Relaxed crystal structures

Tm7IrS5 (Cmc21), relaxed in r2SCAN:
{"group": "Cmc2_1", "cell": {"a": 3.784, "b": 12.618, "c": 23.077}, "sites": [["Tm", "4a", 0, 0.0383, 0], ["Tm", "4a", 0, 0.1303, 0.2827], ["Tm", "4a", 0, 0.1467, 0.7112], ["Tm", "4a", 0, 0.2973, 0.069], ["Tm", "4a", 0, 0.3115, 0.9287], ["Tm", "4a", 0, 0.3959, 0.3688], ["Tm", "4a", 0, 0.418, 0.6391], ["Ir", "4a", 0, 0.3058, 0.4896], ["S", "4a", 0, 0.0441, 0.3879], ["S", "4a", 0, 0.0577, 0.6075], ["S", "4a", 0, 0.2167, 0.1769], ["S", "4a", 0, 0.2325, 0.8192], ["S", "4a", 0, 0.4897, 0.2501]]}

Sn3Ir2S3 (R-3), relaxed in r2SCAN:
{"group": "R-3", "cell": {"a": 12.376, "c": 15.187}, "sites": [["Sn", "18f", 0.0163, 0.1768, 0.3395], ["Sn", "18f", 0.0587, 0.6008, 0.6031], ["Ir", "6c", 0, 0, 0.2416], ["Ir", "18f", 0, 0.4983, 0.2414], ["S", "18f", 0.0178, 0.1819, 0.8348], ["S", "18f", 0.0517, 0.6002, 0.1002]]}

RhSn6Ir3S6 (R-3), relaxed in r2SCAN:
{"group": "R-3", "cell": {"a": 12.376, "c": 15.158}, "sites": [["Sn", "18f", 0.0159, 0.1752, 0.3393], ["Sn", "18f", 0.0589, 0.6014, 0.6027], ["Rh", "6c", 0, 0, 0.241], ["Ir", "18f", 0.0006, 0.4977, 0.2415], ["S", "18f", 0.018, 0.1836, 0.8345], ["S", "18f", 0.0513, 0.5996, 0.1001]]}

Bi4Rh3IrS4 (R3), relaxed in r2SCAN:
{"group": "R3", "cell": {"a": 8.739, "c": 10.728}, "sites": [["Bi", "3a", 0, 0, 0.3711], ["Bi", "9b", 0.9205, 0.3381, 0.207], ["Ir", "3a", 0, 0, 0.0185], ["Rh", "9b", 0.1515, 0.8054, 0.3248], ["S", "3a", 0, 0, 0.617], ["S", "9b", 0.7577, 0.0093, 0.1255]]}

KIrS2 (R-3m), relaxed in r2SCAN:
{"group": "R-3m", "cell": {"a": 3.707, "c": 20.125}, "sites": [["K", "3a", 0, 0, 0], ["Ir", "3b", 0, 0, 0.5], ["S", "6c", 0, 0, 0.2222]]}

KIrS2 (R-3m), relaxed in r2SCANh:
{"group": "R-3m", "cell": {"a": 3.694, "c": 20.179}, "sites": [["K", "3a", 0, 0, 0], ["Ir", "3b", 0, 0, 0.5], ["S", "6c", 0, 0, 0.2222]]}

Cu3Ir3S8 (R-3m), relaxed in r2SCAN:
{"group": "R-3m", "cell": {"a": 7.003, "c": 16.779}, "sites": [["Cu", "3a", 0, 0, 0], ["Cu", "6c", 0, 0, 0.3786], ["Ir", "9d", 0.5, 0, 0.5], ["S", "6c", 0, 0, 0.2404], ["S", "18h", 0.1551, 0.8449, 0.0878]]}

AgIrS2 (P21/m), relaxed in r2SCAN:
{"group": "P2_1/m", "cell": {"a": 6.188, "b": 3.571, "c": 7.393, "beta": 106.18}, "sites": [["Ag", "2e", 0.2234, 0.25, 0.0012], ["Ir", "2e", 0.7499, 0.25, 0.4969], ["S", "2e", 0.1352, 0.25, 0.6661], ["S", "2e", 0.3588, 0.25, 0.3362]]}

AgIrS2 (R-3m), relaxed in r2SCAN:
{"group": "R-3m", "cell": {"a": 3.571, "c": 21.305}, "sites": [["Ag", "3a", 0, 0, 0], ["Ir", "3b", 0, 0, 0.5], ["S", "6c", 0, 0, 0.1117]]}

Ag3Rh2IrS6 (C2/m), relaxed in r2SCAN:
{"group": "C2/m", "cell": {"a": 18.421, "b": 3.548, "c": 7.421, "beta": 106}, "sites": [["Ag", "2d", 0, 0.5, 0.5], ["Ag", "4i", 0.1662, 0, 0.4996], ["Ir", "2a", 0, 0, 0], ["Rh", "4i", 0.3331, 0, 0.0001], ["S", "4i", 0.1297, 0, 0.1668], ["S", "4i", 0.4629, 0, 0.1663], ["S", "4i", 0.7965, 0, 0.168]]}
